Relaxed surfaces of GaCo3Sc2 (P-3m1)

Miller indices refer to the conventional cell with roughly a = 4.3 Å, c = 5.3 Å. A slab's termination, or an adsorbate's site, needn't be the most stable one. Unless it was free, the lattice is the bulk crystal's, which may come from another functional.

A (10-12) slab (24 Co, 8 Ga and 16 Sc atoms), relaxed in RPBE:
48
Lattice="8.6469 0 0 0.0014 9.176 0 0 0 22.82" pbc="T T F"
Co 0.003 7.354 7.34
Co 4.327 7.354 7.34
Sc 2.16 5.038 7.444
Sc 6.484 5.038 7.444
Co 2.165 7.341 8.242
Co 6.488 7.341 8.242
Ga 0 3.054 8.327
Ga 4.323 3.054 8.327
Sc 2.162 0.929 8.574
Sc 6.485 0.929 8.574
Co 4.321 5.503 8.807
Co 8.645 5.503 8.807
Co 2.162 3.511 9.544
Co 6.485 3.511 9.544
Sc 0.002 8.03 9.716
Sc 4.326 8.03 9.716
Co 0.001 1.483 10.226
Co 4.324 1.483 10.226
Ga 2.163 6.011 10.398
Ga 6.486 6.011 10.398
Co 2.164 8.707 10.917
Co 6.487 8.707 10.917
Sc 0.001 4.14 11.073
Sc 4.324 4.14 11.073
Sc 2.162 1.981 11.747
Sc 6.486 1.981 11.747
Co 0.001 6.59 11.903
Co 4.324 6.59 11.903
Ga 0 0.11 12.422
Ga 4.324 0.11 12.422
Co 2.162 4.637 12.594
Co 6.486 4.637 12.594
Sc 2.162 7.267 13.104
Sc 6.486 7.267 13.104
Co 0.001 2.609 13.276
Co 4.325 2.609 13.276
Co 2.165 0.618 14.013
Co 6.489 0.618 14.013
Sc 0.001 5.191 14.246
Sc 4.325 5.191 14.246
Ga 2.163 3.067 14.493
Ga 6.487 3.067 14.493
Co 4.323 7.956 14.578
Co 8.647 7.956 14.578
Sc 0.003 1.082 15.376
Sc 4.326 1.082 15.376
Co 2.161 7.943 15.48
Co 6.485 7.943 15.48

A (10-12) slab with N added as an adsorbate (24 Co, 8 Ga, 1 N and 16 Sc atoms), relaxed in RPBE with the first 28 atoms held:
49
Lattice="8.6469 0 0 0.0014 9.176 0 0 0 22.82" pbc="T T F"
Co 0.003 7.354 6.09
Co 4.327 7.354 6.09
Sc 2.16 5.038 6.194
Sc 6.484 5.038 6.194
Co 2.165 7.341 6.992
Co 6.488 7.341 6.992
Ga 0 3.054 7.077
Ga 4.323 3.054 7.077
Sc 2.162 0.929 7.324
Sc 6.485 0.929 7.324
Co 4.321 5.503 7.557
Co 8.645 5.503 7.557
Co 2.162 3.511 8.294
Co 6.485 3.511 8.294
Sc 0.002 8.03 8.466
Sc 4.326 8.03 8.466
Co 0.001 1.483 8.976
Co 4.324 1.483 8.976
Ga 2.163 6.011 9.148
Ga 6.486 6.011 9.148
Co 2.164 8.707 9.667
Co 6.487 8.707 9.667
Sc 0.001 4.14 9.823
Sc 4.324 4.14 9.823
Sc 2.162 1.981 10.497
Sc 6.486 1.981 10.497
Co 0.001 6.59 10.653
Co 4.324 6.59 10.653
Ga 0.006 0.095 11.169
Ga 4.35 0.1 11.209
Co 6.507 4.611 11.309
Co 2.161 4.65 11.324
Sc 6.416 7.212 11.931
Sc 2.157 7.278 11.866
Co 0.036 2.602 12.006
Co 4.373 2.595 11.999
Co 6.66 0.634 12.761
Co 2.406 0.69 12.755
Sc 0.036 5.151 12.961
Sc 4.424 5.113 13.088
Ga 2.226 3.108 13.225
Ga 6.562 3.069 13.23
Co 8.523 7.963 13.335
Co 4.101 8.02 13.469
N 5.32 6.815 13.955
Sc 0.166 1.16 14.118
Sc 4.476 1.212 14.144
Co 1.902 8.136 14.228
Co 6.494 8.047 14.333

A (10-12) slab with N added as an adsorbate (24 Co, 8 Ga, 1 N and 16 Sc atoms), relaxed in RPBE with the first 28 atoms held:
49
Lattice="8.6469 0 0 0.0014 9.176 0 0 0 22.82" pbc="T T F"
Co 0.003 7.354 6.09
Co 4.327 7.354 6.09
Sc 2.16 5.038 6.194
Sc 6.484 5.038 6.194
Co 2.165 7.341 6.992
Co 6.488 7.341 6.992
Ga 0 3.054 7.077
Ga 4.323 3.054 7.077
Sc 2.162 0.929 7.324
Sc 6.485 0.929 7.324
Co 4.321 5.503 7.557
Co 8.645 5.503 7.557
Co 2.162 3.511 8.294
Co 6.485 3.511 8.294
Sc 0.002 8.03 8.466
Sc 4.326 8.03 8.466
Co 0.001 1.483 8.976
Co 4.324 1.483 8.976
Ga 2.163 6.011 9.148
Ga 6.486 6.011 9.148
Co 2.164 8.707 9.667
Co 6.487 8.707 9.667
Sc 0.001 4.14 9.823
Sc 4.324 4.14 9.823
Sc 2.162 1.981 10.497
Sc 6.486 1.981 10.497
Co 0.001 6.59 10.653
Co 4.324 6.59 10.653
Ga 0.002 0.102 11.183
Ga 4.322 0.101 11.183
Co 6.486 4.623 11.319
Co 2.162 4.642 11.358
Sc 2.163 7.241 11.776
Sc 6.487 7.247 11.88
Co 0.015 2.599 12.047
Co 4.309 2.598 12.047
Co 6.484 0.616 12.733
Co 2.159 0.504 12.775
Sc 0.069 5.169 13.099
Sc 4.256 5.167 13.098
Ga 6.485 3.07 13.234
Ga 2.162 2.95 13.256
Co 0.038 7.977 13.344
Co 4.292 7.975 13.345
N 2.163 5.4 13.402
Sc 4.37 1.071 14.132
Sc 8.597 1.073 14.133
Co 2.165 7.137 14.096
Co 6.488 7.943 14.219

A (10-12) slab (30 Co, 10 Ga and 20 Sc atoms), relaxed in r2SCAN:
60
Lattice="8.5514 0 0 0.2295 9.0755 0 0 0 24.9919" pbc="T T F"
Co 2.066 1.208 7.268
Co 6.341 1.208 7.269
Sc 4.469 7.983 7.47
Sc 8.744 7.983 7.47
Co 4.296 1.289 8.295
Co 8.572 1.289 8.295
Ga 2.342 6.082 8.379
Ga 6.618 6.082 8.379
Sc 0.127 4.002 8.613
Sc 4.403 4.002 8.613
Co 2.338 8.557 8.796
Co 6.614 8.557 8.796
Co 0.218 6.53 9.537
Co 4.493 6.53 9.536
Sc 2.175 1.943 9.759
Sc 6.451 1.943 9.759
Co 2.274 4.522 10.254
Co 6.549 4.521 10.254
Ga 4.486 9.018 10.416
Ga 8.762 9.018 10.416
Co 4.318 2.541 10.998
Co 8.593 2.541 10.998
Sc 2.329 7.125 11.011
Sc 6.604 7.125 11.011
Co 2.121 0.518 11.821
Co 6.397 0.518 11.821
Sc 0.125 4.969 11.795
Sc 4.401 4.969 11.795
Ga 2.192 3.043 12.496
Ga 6.468 3.043 12.496
Co 4.445 7.581 12.496
Co 8.721 7.581 12.496
Sc 4.259 1.117 13.197
Sc 8.535 1.118 13.197
Co 2.264 5.569 13.171
Co 6.54 5.569 13.171
Co 4.343 3.546 13.994
Co 8.619 3.546 13.994
Sc 2.286 8.037 13.981
Sc 6.561 8.037 13.981
Ga 4.404 6.144 14.575
Ga 8.68 6.144 14.576
Co 2.111 1.565 14.738
Co 6.387 1.565 14.738
Sc 2.21 4.144 15.233
Sc 6.485 4.144 15.233
Co 4.397 8.632 15.456
Co 8.672 8.632 15.455
Co 2.276 6.605 16.196
Co 6.552 6.605 16.196
Sc 4.258 2.084 16.379
Sc 8.533 2.084 16.379
Ga 2.042 0.005 16.613
Ga 6.318 0.005 16.613
Co 4.364 4.797 16.697
Co 8.64 4.797 16.697
Sc 4.421 7.179 17.522
Sc 8.697 7.179 17.522
Co 2.319 4.878 17.723
Co 6.595 4.878 17.723

A (01-12) slab (30 Co, 10 Ga and 20 Sc atoms), relaxed in r2SCAN:
60
Lattice="8.5514 0 0 0.0116 9.1912 0 0 0 23.5963" pbc="T T F"
Sc 2.206 3.222 7.35
Sc 6.482 3.222 7.35
Sc 2.211 9.008 7.44
Sc 6.487 9.008 7.44
Co 0.073 1.47 7.607
Co 4.349 1.47 7.607
Co 0.063 4.831 7.631
Co 4.339 4.831 7.631
Ga 2.193 6.094 7.684
Ga 6.469 6.094 7.684
Co 0.058 7.425 7.654
Co 4.334 7.425 7.654
Co 2.142 1.489 9.455
Co 6.418 1.489 9.455
Co 2.146 7.684 9.643
Co 6.422 7.684 9.643
Ga 4.277 9.139 9.638
Ga 8.553 9.139 9.638
Sc 0.006 2.992 9.687
Sc 4.281 2.992 9.687
Co 2.144 4.529 9.681
Co 6.42 4.529 9.681
Sc 4.276 6.15 9.729
Sc 8.552 6.15 9.729
Sc 2.073 0.082 11.654
Sc 6.349 0.082 11.654
Co 4.22 1.57 11.775
Co 8.496 1.57 11.775
Ga 2.083 3.062 11.798
Ga 6.359 3.062 11.798
Co 4.222 4.555 11.822
Co 8.498 4.555 11.822
Co 4.227 7.658 11.798
Co 8.503 7.658 11.798
Sc 2.094 6.043 11.942
Sc 6.37 6.043 11.942
Co 2.023 1.596 13.916
Co 6.299 1.596 13.916
Sc 4.161 3.133 13.909
Sc 8.437 3.133 13.909
Sc 4.178 9.165 13.868
Sc 8.454 9.165 13.868
Ga 4.177 6.177 13.958
Ga 8.452 6.177 13.958
Co 2.032 7.632 13.954
Co 6.308 7.632 13.954
Co 2.025 4.636 14.142
Co 6.3 4.636 14.142
Ga 1.974 0.031 15.913
Ga 6.249 0.031 15.913
Co 4.12 7.891 15.942
Co 8.396 7.891 15.942
Co 4.103 1.294 15.965
Co 8.379 1.294 15.965
Co 4.093 4.655 15.989
Co 8.369 4.655 15.989
Sc 1.961 2.903 16.247
Sc 6.236 2.903 16.247
Sc 1.967 6.308 16.156
Sc 6.243 6.308 16.156

A (11-20) slab (30 Co, 10 Ga and 20 Sc atoms), relaxed in r2SCAN:
60
Lattice="7.3742 0 0 0.2795 10.5168 0 0 0 23.5597" pbc="T T F"
Sc 1.252 1.572 7.392
Sc 6.262 3.686 7.392
Sc 1.392 6.831 7.392
Sc 6.402 8.945 7.392
Co 6.005 0.978 7.49
Co 3.757 2.629 7.484
Co 1.509 4.28 7.49
Co 6.144 6.236 7.49
Co 3.897 7.888 7.484
Co 1.649 9.539 7.49
Ga 3.687 0 7.561
Ga 3.827 5.258 7.561
Co 0.07 2.629 9.53
Co 0.21 7.888 9.53
Ga 0 0 9.6
Co 2.44 0.89 9.603
Co 5.074 4.368 9.603
Ga 0.14 5.258 9.6
Co 2.58 6.149 9.603
Co 5.214 9.627 9.603
Sc 4.963 1.681 9.65
Sc 2.551 3.577 9.65
Sc 5.103 6.94 9.65
Sc 2.691 8.835 9.65
Ga 3.687 0 11.78
Co 6.168 0.873 11.78
Sc 1.256 1.662 11.78
Co 3.757 2.629 11.78
Sc 6.258 3.597 11.78
Co 1.346 4.386 11.78
Ga 3.827 5.258 11.78
Co 6.308 6.131 11.78
Sc 1.396 6.92 11.78
Co 3.897 7.888 11.78
Sc 6.397 8.855 11.78
Co 1.486 9.644 11.78
Sc 4.963 1.681 13.91
Sc 2.551 3.577 13.91
Sc 5.103 6.94 13.91
Sc 2.691 8.835 13.91
Ga 0 0 13.96
Co 2.44 0.89 13.957
Co 0.07 2.629 14.03
Co 5.074 4.368 13.957
Ga 0.14 5.258 13.96
Co 2.58 6.149 13.957
Co 0.21 7.888 14.03
Co 5.214 9.627 13.957
Ga 3.687 0 15.999
Ga 3.827 5.258 15.999
Co 6.005 0.978 16.07
Co 3.757 2.629 16.076
Co 1.509 4.28 16.07
Co 6.144 6.236 16.07
Co 3.897 7.888 16.076
Co 1.649 9.539 16.07
Sc 1.252 1.572 16.167
Sc 6.262 3.686 16.167
Sc 1.392 6.831 16.167
Sc 6.402 8.945 16.167

A (11-22) slab (42 Co, 14 Ga and 28 Sc atoms), relaxed in r2SCAN:
84
Lattice="7.3742 0 0 0.2795 13.6233 0 0 0 26.1592" pbc="T T F"
Sc 6.082 1.446 7.467
Sc 6.222 8.258 7.467
Co 5.071 5.391 7.591
Co 5.21 12.202 7.591
Co 3.934 0.518 8.256
Ga 7.334 4.034 8.295
Co 4.074 7.33 8.256
Ga 7.474 10.846 8.295
Sc 1.512 6.536 8.559
Sc 1.652 13.348 8.559
Co 5.074 3.345 8.75
Co 5.214 10.157 8.75
Sc 2.54 2.852 8.946
Sc 2.679 9.664 8.946
Co 6.41 6.218 9.192
Co 6.55 13.029 9.192
Co 0.081 1.934 9.644
Co 0.22 8.745 9.644
Ga 3.848 5.391 9.867
Ga 3.988 12.203 9.867
Co 1.347 4.741 10.26
Co 1.487 11.553 10.26
Sc 4.948 1.316 10.42
Sc 5.088 8.128 10.42
Co 2.437 0.68 10.687
Co 2.577 7.491 10.687
Sc 6.246 4.156 10.883
Sc 6.386 10.968 10.883
Co 3.729 3.404 11.377
Ga 0.147 6.808 11.424
Co 3.869 10.216 11.377
Ga 0.287 13.62 11.424
Sc 1.292 2.644 11.965
Co 5.042 6.141 12.027
Sc 1.432 9.456 11.965
Co 5.181 12.953 12.027
Sc 2.557 5.551 12.45
Sc 2.697 12.363 12.45
Co 6.188 2.045 12.559
Co 6.328 8.857 12.559
Ga 3.687 1.376 13.08
Co 7.444 4.782 13.08
Ga 3.827 8.188 13.08
Co 7.584 11.594 13.08
Co 1.186 0.707 13.6
Co 1.326 7.519 13.6
Sc 4.957 4.013 13.709
Sc 5.097 10.825 13.709
Co 2.472 3.423 14.132
Co 2.612 10.235 14.132
Sc 6.082 0.108 14.195
Sc 6.222 6.92 14.195
Ga 7.367 2.756 14.736
Ga 7.507 9.567 14.736
Co 3.785 6.16 14.782
Co 3.925 12.971 14.782
Sc 1.268 5.408 15.276
Sc 1.407 12.219 15.276
Co 4.937 2.073 15.472
Co 5.077 8.884 15.472
Sc 2.426 1.436 15.739
Sc 2.566 8.248 15.739
Co 6.167 4.823 15.899
Co 6.307 11.634 15.899
Ga 3.666 4.173 16.292
Ga 3.806 10.984 16.292
Co 7.294 0.819 16.515
Co 7.433 7.63 16.515
Co 1.104 3.346 16.968
Co 1.244 10.158 16.968
Sc 4.974 6.712 17.214
Sc 5.114 13.523 17.214
Co 2.44 6.218 17.41
Co 2.579 13.03 17.41
Sc 6.002 3.028 17.601
Sc 6.141 9.84 17.601
Co 3.44 2.234 17.904
Ga 0.18 5.53 17.864
Co 3.58 9.046 17.904
Ga 0.32 12.341 17.864
Co 2.443 4.173 18.569
Co 2.583 10.985 18.569
Sc 1.292 1.306 18.692
Sc 1.432 8.117 18.692
